Relaxed surfaces of CoSi (P213)

Miller indices refer to the conventional cell with roughly a = 4.4 Å. A slab's termination, or an adsorbate's site, needn't be the most stable one. Unless it was free, the lattice is the bulk crystal's, which may come from another functional.

A (100) slab (12 Co and 12 Si atoms), relaxed in PBEsol:
24
Lattice="4.3856 0 0 0 4.3856 0 0 0 25.8992" pbc="T T F"
Si 1.477 2.794 7.11
Co 0.677 0.612 7.159
Si 2.877 0.666 7.739
Co 3.712 2.823 7.942
Si 0.688 1.5 9.25
Co 1.567 3.729 9.234
Co 2.825 1.556 10.114
Si 3.704 3.705 10.055
Co 0.641 0.641 11.4
Si 1.51 2.881 11.448
Si 2.883 0.688 12.257
Co 3.755 2.83 12.31
Si 0.69 1.505 13.642
Co 1.562 3.748 13.59
Co 2.833 1.552 14.499
Si 3.703 3.698 14.451
Co 0.632 0.637 15.785
Si 1.512 2.874 15.844
Si 2.881 0.693 16.649
Co 3.759 2.85 16.665
Co 1.519 3.755 17.958
Si 0.684 1.527 18.16
Co 2.87 1.58 18.74
Si 3.67 3.784 18.789

A (110) slab (16 Co and 16 Si atoms), relaxed in PBEsol:
32
Lattice="4.3856 0 0 0 6.2022 0 0 0 26.0312" pbc="T T F"
Si 1.558 1.409 7.069
Si 0.634 5.184 7.606
Co 3.771 0.875 7.656
Co 2.783 4.724 8.285
Co 0.652 3.067 8.452
Si 2.893 2.567 8.983
Co 1.566 0.663 9.221
Si 3.702 0.002 9.731
Si 1.499 4.626 10.1
Si 0.681 2.139 10.675
Co 3.752 3.988 10.691
Co 2.818 1.55 11.347
Co 0.639 6.199 11.605
Co 1.559 3.755 12.232
Si 2.881 5.626 12.236
Si 3.698 3.098 12.812
Si 1.505 1.554 13.219
Co 3.752 0.896 13.799
Si 0.688 5.228 13.795
Co 2.831 4.655 14.427
Co 0.626 3.102 14.684
Co 1.559 0.663 15.34
Si 2.874 2.513 15.357
Si 3.692 0.026 15.931
Si 1.51 4.65 16.3
Co 3.759 3.989 16.811
Si 0.7 2.085 17.048
Co 2.845 1.585 17.579
Co 0.591 6.13 17.746
Co 1.578 3.777 18.375
Si 2.827 5.669 18.425
Si 3.75 3.242 18.962

A (210) slab (24 Co and 24 Si atoms), relaxed in PBEsol:
48
Lattice="4.3856 0 0 0 9.8066 0 0 0 24.4413" pbc="T T F"
Si 0.644 7.873 7.012
Si 1.586 0.676 7.247
Co 1.573 3.004 7.168
Si 3.732 2.283 7.29
Co 0.62 5.607 7.294
Si 2.838 4.897 7.438
Co 2.803 7.201 7.495
Co 3.784 9.709 7.623
Si 0.66 3.988 8.946
Co 1.586 8.974 9.014
Co 0.645 1.676 9.174
Si 1.496 6.537 9.198
Si 3.716 8.151 9.325
Co 2.806 3.221 9.43
Si 2.899 0.939 9.57
Co 3.718 5.749 9.567
Si 0.69 0.054 10.936
Co 1.544 5.041 10.953
Co 0.64 7.556 11.11
Si 1.495 2.64 11.187
Si 3.691 4.236 11.292
Co 2.834 9.1 11.372
Co 3.746 1.837 11.525
Si 2.882 6.803 11.538
Co 1.553 1.105 12.916
Si 0.689 5.946 12.904
Co 0.641 3.648 13.069
Si 1.498 8.513 13.149
Si 3.688 0.302 13.254
Co 2.832 5.193 13.331
Si 2.883 2.888 13.505
Co 3.737 7.708 13.488
Si 0.706 2.003 14.872
Co 1.525 7 14.874
Co 0.613 9.527 15.012
Si 1.523 4.598 15.116
Si 3.689 6.211 15.243
Co 2.838 1.266 15.268
Co 3.779 3.774 15.428
Si 2.853 8.761 15.496
Co 1.591 3.04 16.818
Co 0.61 5.547 16.947
Si 0.646 7.852 17.003
Co 2.813 7.141 17.147
Si 1.539 0.659 17.152
Si 3.779 2.266 17.194
Co 3.766 9.744 17.273
Si 2.837 4.876 17.429

A (201) slab (24 Co and 24 Si atoms), relaxed in PBEsol:
48
Lattice="4.3856 0 0 0 9.8066 0 0 0 26.8858" pbc="T T F"
Si 1.55 2.177 7.171
Co 3.747 1.884 7.865
Co 0.676 4.13 8.102
Si 0.617 0.051 8.386
Si 2.875 3.951 8.608
Si 1.479 6.098 8.958
Co 2.781 9.616 9.163
Co 1.582 2.11 9.429
Co 3.722 5.741 9.759
Co 0.651 8.082 9.812
Si 3.71 1.669 10.102
Si 0.689 3.997 10.36
Si 2.882 7.776 10.495
Si 1.506 0.278 10.927
Co 2.827 3.646 11.159
Co 1.56 6.014 11.294
Co 3.763 9.652 11.673
Co 0.643 2.248 11.883
Si 3.699 5.595 12.04
Si 0.69 7.889 12.233
Si 2.886 1.901 12.646
Si 1.512 4.251 12.924
Co 2.82 7.552 13.061
Co 1.568 0.117 13.213
Co 3.761 3.805 13.673
Co 0.627 6.177 13.825
Si 3.704 9.478 13.962
Si 0.694 2.021 14.24
Si 2.882 5.84 14.653
Si 1.506 8.134 14.846
Co 2.836 1.674 15.003
Co 1.571 4.077 15.213
Co 3.753 7.715 15.592
Co 0.634 0.277 15.726
Si 3.699 3.645 15.959
Si 0.689 5.954 16.391
Si 2.881 9.732 16.526
Si 1.518 2.254 16.784
Co 2.844 5.647 17.074
Co 1.529 7.988 17.127
Co 3.775 1.813 17.456
Co 0.588 4.113 17.723
Si 3.671 7.631 17.928
Si 0.682 9.778 18.278
Si 2.81 3.872 18.5
Co 2.869 9.599 18.783
Co 1.554 2.039 19.02
Si 3.743 1.746 19.714
